Relaxed structures: amorphous Fe55B29P16

A learned potential made each cell by melting and quenching, and DFT then relaxed it at 0 K.

A cell of the glass, with its volume free (B28Fe54P16), relaxed in r2SCAN:
98
Lattice="9.9976 0 0 0 9.9976 0 0 0 9.9976" pbc="T T T"
B 5.456 7.443 0.047
P 1.718 0.135 0.088
Fe 9.695 1.116 0.11
Fe 3.28 6.932 0.107
B 3.704 0.447 0.161
P 2.504 3.163 0.613
P 6.076 3.576 0.59
Fe 5.931 1.294 0.873
Fe 8.19 2.733 1.132
B 6.888 7.742 1.113
Fe 1.443 5.231 1.245
Fe 8.975 7.621 1.182
P 3.692 5.083 1.259
Fe 7.856 9.739 1.257
P 7.595 5.887 1.508
Fe 2.893 8.926 1.499
Fe 5.339 9.076 1.494
Fe 5.375 6.455 1.768
Fe 0.986 2.371 1.958
P 1.3 7.291 2.075
Fe 0.521 9.543 2.106
B 9.258 1.223 2.199
B 7.517 1.396 2.567
B 4.998 4.657 2.681
Fe 6.209 2.993 2.836
B 6.452 0.146 2.967
Fe 2.991 3.742 2.98
P 0.556 4.171 3.023
P 4.314 7.792 3.041
B 2.577 1.72 3.195
B 2.145 0.114 3.341
Fe 6.834 5.369 3.531
Fe 6.633 7.986 3.489
Fe 4.338 0.046 3.6
Fe 8.734 2.761 3.577
Fe 9.631 7.538 3.699
Fe 8.575 9.908 3.667
Fe 2.369 8.146 3.834
P 4.417 2.263 3.997
Fe 1.662 5.799 4.112
B 0.725 9.371 4.247
Fe 0.72 1.381 4.283
Fe 4.251 5.838 4.27
B 7.42 3.871 4.642
Fe 9.183 5.011 4.559
B 7.888 6.654 4.825
B 8.126 8.333 4.909
B 6.139 6.378 5.164
Fe 6.714 9.96 5.248
B 5.837 4.498 5.278
B 1.006 7.961 5.314
Fe 4.785 8.162 5.344
P 8.623 1.367 5.361
Fe 6.341 2.415 5.459
Fe 3.848 3.693 5.653
P 2.226 1.978 5.835
Fe 2.146 9.641 5.895
Fe 4.32 0.953 5.987
P 0.974 4.949 6.102
Fe 9.611 6.745 6.14
Fe 9.412 9.322 6.062
Fe 9.376 3.266 6.216
Fe 2.745 7.027 6.26
Fe 7.531 5.14 6.432
Fe 7.068 7.774 6.564
Fe 4.994 5.77 6.739
B 3.824 9.165 6.93
B 5.61 9.316 6.879
B 6.06 1.038 7.066
B 0.924 8.084 7.143
Fe 1.765 3.408 7.397
Fe 8.072 1.395 7.566
Fe 5.893 3.412 7.575
B 7.975 3.552 7.68
P 3.694 4.256 7.918
B 8.38 9.263 7.862
Fe 2.619 1.06 8.023
P 0.277 2.021 8.016
Fe 1.33 6.113 8.13
Fe 4.892 7.706 8.063
B 3.44 6.218 8.172
Fe 0.384 9.791 8.206
P 6.743 6.312 8.317
Fe 8.862 7.273 8.343
Fe 2.595 8.522 8.372
Fe 4.775 0.202 8.482
B 6.246 1.498 8.716
B 8.567 2.736 9.11
Fe 6.861 8.816 9.186
Fe 4.339 2.501 9.411
Fe 7.763 4.656 9.449
Fe 5.062 5.259 9.434
Fe 0.394 3.664 9.642
B 8.994 9.091 9.583
B 7.647 1.168 9.657
P 9.748 5.783 9.802
B 4.262 8.758 9.778
Fe 0.893 7.909 9.862

A cell of the glass, with its volume free (B30Fe56P16), relaxed in r2SCAN:
102
Lattice="10.0212 0 0 0 10.0212 0 0 0 10.0212" pbc="T T T"
Fe 7.182 0.02 0.029
B -0.001 5.718 0.125
B 1.068 9.806 0.063
Fe 9.273 3.707 0.344
B 7.889 2.032 0.582
Fe 2.48 8.441 0.849
B 3.95 3.95 0.947
Fe 3.648 6.13 0.852
P 5.019 0.594 0.973
Fe 9.641 7.806 0.96
Fe 9.47 0.799 1.096
Fe 3.077 1.788 1.148
Fe 5.953 4.892 1.114
P 0.936 2.683 1.304
B 6.929 3.135 1.33
Fe 6.652 7.372 1.342
Fe 1.293 5.98 1.783
B 1.095 9.702 1.776
Fe 8.815 5.644 1.915
P 4.495 8.428 2.146
P 7.887 9.193 2.137
Fe 6.961 1.179 2.332
B 4.325 4.827 2.426
B 1.278 8.078 2.425
Fe 2.561 3.78 2.483
Fe 5.103 2.824 2.559
B 2.889 7.387 2.678
B 6.982 5.858 2.776
Fe 4.351 0.475 3.046
Fe 1.222 1.426 3.039
Fe 7.677 3.78 2.97
B 9.923 7.083 3.078
Fe 5.088 6.561 3.167
Fe 9.81 9.172 3.169
P 8.968 1.905 3.328
B 5.889 4.658 3.341
B 3.193 2.104 3.454
Fe 0.121 4 3.609
Fe 8.036 7.416 3.594
Fe 6.153 8.909 3.841
P 2.252 5.148 4.142
B 6.092 0.884 4.237
Fe 1.468 7.127 4.191
B 6.259 3.411 4.526
Fe 4.294 4.451 4.506
Fe 3.702 8.318 4.473
B 9.556 6.437 4.758
P 0.379 0.379 4.898
Fe 8.203 0.51 4.909
Fe 2.61 0.641 4.867
Fe 7.448 5.457 4.855
B 4.701 9.957 4.997
Fe 4.646 2.046 5.096
Fe 1.989 3.059 5.065
P 4.367 6.422 5.316
B 6.804 2.001 5.393
Fe 8.471 3.155 5.378
P 7.498 8.457 5.611
Fe 9.708 8.33 5.662
B 9.259 5.041 5.794
P 1.912 8.557 5.829
Fe 1.173 5.641 6.111
Fe 6.15 0.313 6.341
B 0.258 3.749 6.427
Fe 5.486 8.008 6.428
P 4.005 3.63 6.527
B 7.882 1.427 6.774
Fe 0.053 1.636 6.779
Fe 5.66 5.332 6.774
Fe 3.649 9.769 6.753
B 7.875 4.761 6.87
Fe 3.174 7.26 7.048
P 2.214 1.247 7.331
Fe 6.602 3.051 7.274
Fe 7.671 6.909 7.284
Fe 1.983 3.463 7.557
P 9.846 7.368 7.628
Fe 8.397 9.441 7.655
Fe 4.478 1.838 7.791
Fe 9.714 5.185 8.029
P 2.655 5.495 8.087
B 4.399 8.423 8.112
Fe 1.182 9.139 8.108
B 6.638 1.028 8.207
B 9.915 3.177 8.237
B 5.259 9.928 8.211
B 8.22 3.921 8.453
Fe 8.471 1.811 8.741
Fe 5.327 6.532 8.841
Fe 4.215 4.099 8.926
P 6.386 4.548 8.945
B 9.647 0.183 9.125
B 2.994 2.393 9.144
Fe 1.029 1.75 9.246
Fe 1.393 6.9 9.224
B 3.378 7.562 9.203
P 7.124 7.945 9.183
Fe 3.238 0.191 9.272
Fe 7.986 5.918 9.659
Fe 5.85 2.335 9.829
Fe 1.817 4.319 9.943
Fe 5.011 8.663 9.987

A cell of the glass, with its volume free (B28Fe54P16), relaxed in r2SCAN:
98
Lattice="9.9754 0 0 0 9.9754 0 0 0 9.9754" pbc="T T T"
B 0.745 5.372 0.049
P 3.381 7.529 0.087
P 7.736 7.906 0.132
Fe 1.608 3.441 0.328
B 5.032 3.806 0.655
B 6.003 5.225 0.684
B 8.749 1.999 1.001
Fe 9.21 4.002 0.984
Fe 2.34 9.229 1.144
Fe 1.872 6.657 1.441
B 0.396 2.294 1.474
B 5.802 2.41 1.467
B 7.551 4.875 1.546
Fe 9.205 6.376 1.6
B 0.954 4.933 1.684
B 7.451 3.082 1.801
Fe 9.931 0.404 1.918
Fe 4.569 0.746 1.915
Fe 7.238 0.954 1.869
Fe 6.641 6.7 1.966
Fe 3.142 4.294 2.056
Fe 2.313 1.708 2.186
Fe 4.298 7.811 2.155
P 0.581 8.193 2.189
Fe 8.249 8.625 2.198
Fe 5.754 4.201 2.491
P 6.109 9.063 2.452
B 0.858 3.473 2.689
B 4.917 5.959 2.94
B 3.281 9.488 2.884
Fe 8.954 2.601 3.04
B 3.166 6.205 3.038
B 1.558 9.851 3.196
P 4.265 2.548 3.382
B 8.7 0.662 3.613
Fe 1.239 5.46 3.595
Fe 8.79 5.236 3.672
Fe 2.291 7.923 3.747
B 7.731 7.283 3.784
P 7.233 3.61 4.003
Fe 9.779 8.888 4.1
Fe 0.644 1.425 4.297
B 4.079 6.943 4.336
Fe 2.165 3.243 4.357
B 0.109 3.638 4.394
Fe 4.838 8.928 4.364
Fe 3.038 0.587 4.523
Fe 4.129 4.703 4.49
Fe 6.386 5.718 4.561
Fe 7.308 9.428 4.568
Fe 7.844 1.897 5.228
B 6.628 7.625 5.205
B 9.177 0.399 5.363
P 0.889 7.454 5.384
P 5.741 0.924 5.495
Fe 8.682 6.917 5.575
Fe 4.153 2.392 5.735
Fe 2.654 6.068 5.745
B 4.988 7.213 5.752
B 2.124 1.815 5.939
Fe 0.359 5.052 5.962
Fe 1.091 9.779 6.132
Fe 7.916 4.32 6.237
Fe 3.206 8.462 6.202
P 2.667 3.893 6.42
P 5.587 4.365 6.399
Fe 0.291 2.67 6.463
B 3.005 0.564 6.684
P 7.685 8.527 6.654
Fe 6.518 6.468 7.11
Fe 8.425 0.535 7.237
Fe 6.288 2.356 7.202
B 8.334 2.605 7.286
P 8.831 6.026 7.609
Fe 0.84 7.254 7.574
P 4.921 8.12 7.617
Fe 4.77 0.436 7.682
Fe 2.781 2.179 8.084
Fe 3.626 6.318 8.066
Fe 1.698 4.8 8.171
P 0.129 9.408 8.17
Fe 2.43 9.275 8.419
B 9.406 1.848 8.498
Fe 9.43 4.055 8.506
Fe 6.696 8.908 8.473
B 6.633 0.851 8.646
B 0.917 2.624 8.552
Fe 5.695 4.565 8.703
Fe 7.56 2.606 9.32
P 3.597 3.894 9.347
B 1.789 6.58 9.3
Fe 5.18 2.038 9.547
Fe 7.762 5.646 9.571
Fe 5.575 6.996 9.608
Fe 8.497 0.215 9.778
Fe 1.069 0.957 9.771
P 3.406 0.801 9.851
Fe 0.182 8.023 9.898

A cell of the glass, with its volume free (B30Fe56P16), relaxed in r2SCAN:
102
Lattice="10.0791 0 0 0 10.0791 0 0 0 10.0791" pbc="T T T"
Fe 8.759 9.043 0.137
B 1.011 5.469 0.344
Fe 7.138 0.756 0.445
B 2.585 4.739 0.454
P 6.648 5.329 0.531
Fe 4.377 5.862 0.638
Fe 3.072 2.462 0.773
Fe 0.858 3.306 0.842
B 5.631 9.016 0.991
Fe 2.551 9.529 1.009
Fe 4.642 0.667 1.212
P 5.95 2.561 1.199
B 0.411 9.752 1.314
B 9.839 5.331 1.489
B 7.203 8.561 1.483
B 1.514 1.296 1.605
Fe 8.376 3.774 1.69
Fe 8.095 6.642 1.663
Fe 0.46 7.601 1.775
P 3.189 7.371 1.893
Fe 9.618 1.533 2.007
P 3.617 4.177 2.228
Fe 1.81 5.493 2.302
Fe 5.586 7.272 2.32
B 4.326 8.956 2.303
B 2.973 1.03 2.544
Fe 5.794 4.482 2.457
B 0.248 3.943 2.643
Fe 8.84 9.321 2.606
Fe 6.219 9.773 2.896
Fe 7.323 1.897 3.14
Fe 4.765 2.138 3.129
Fe 1.944 2.867 3.055
Fe 1.175 10.01 3.204
B 7.295 8.1 3.252
Fe 9.451 5.519 3.524
B 8.859 7.431 3.474
P 7.647 4.221 3.757
Fe 7.079 6.313 4.07
Fe 0.752 7.68 4.132
Fe 3.404 7.697 4.053
Fe 4.124 9.995 4.096
P 9.402 0.777 4.17
Fe 9.471 2.996 4.248
B 1.054 4.439 4.155
P 4.884 5.924 4.242
B 6.009 0.82 4.547
P 2.995 1.809 4.616
Fe 3.921 3.89 4.635
P 2.058 9.165 5.027
P 5.773 2.651 5.247
Fe 2.468 5.761 5.223
Fe 6.871 9.019 5.371
P 0.253 5.985 5.465
Fe 7.819 1.322 5.612
Fe 1.629 3.187 5.75
B 4.58 8.767 5.707
Fe 8.204 4.805 5.803
B 4.182 7.04 5.799
P 7.198 6.823 6.184
Fe 2.75 0.574 6.346
P 9.489 2.938 6.495
Fe 5.115 5.241 6.513
B 8.668 9.857 6.52
Fe 5.495 0.611 6.658
B 3.038 4.467 6.685
B 8.384 8.255 6.796
Fe 4.202 2.794 6.906
Fe 6.801 3.089 7.114
Fe 5.38 7.768 7.341
B 4.013 9.314 7.289
P 0.875 0.659 7.426
Fe 1.103 4.833 7.395
Fe 9.263 6.432 7.359
Fe 3.213 6.544 7.566
B 8.645 4.248 7.699
B 3.842 0.847 7.989
Fe 8.835 1.351 7.994
P 1.202 7.279 8.016
Fe 9.821 8.941 8.049
Fe 7.204 9.526 8.121
Fe 7.128 5.619 8.242
B 6.762 1.403 8.341
Fe 2.266 2.374 8.324
B 5.5 4.135 8.343
Fe 2.351 9.348 8.549
B 5.056 5.926 8.648
B 8.095 7.707 8.566
Fe 3.515 4.472 8.723
Fe 5.043 2.169 9.137
B 1.498 4.169 9.242
B 4.281 7.455 9.217
Fe 4.955 9.479 9.15
Fe 7.213 3.354 9.434
Fe 9.439 4.565 9.498
B 3.341 0.826 9.639
Fe 0.808 0.876 9.727
Fe 9.711 6.895 9.701
Fe 6.411 7.5 9.826
Fe 2.307 7.072 9.977
B 0.848 8.733 9.963
P 9.111 2.287 10.054
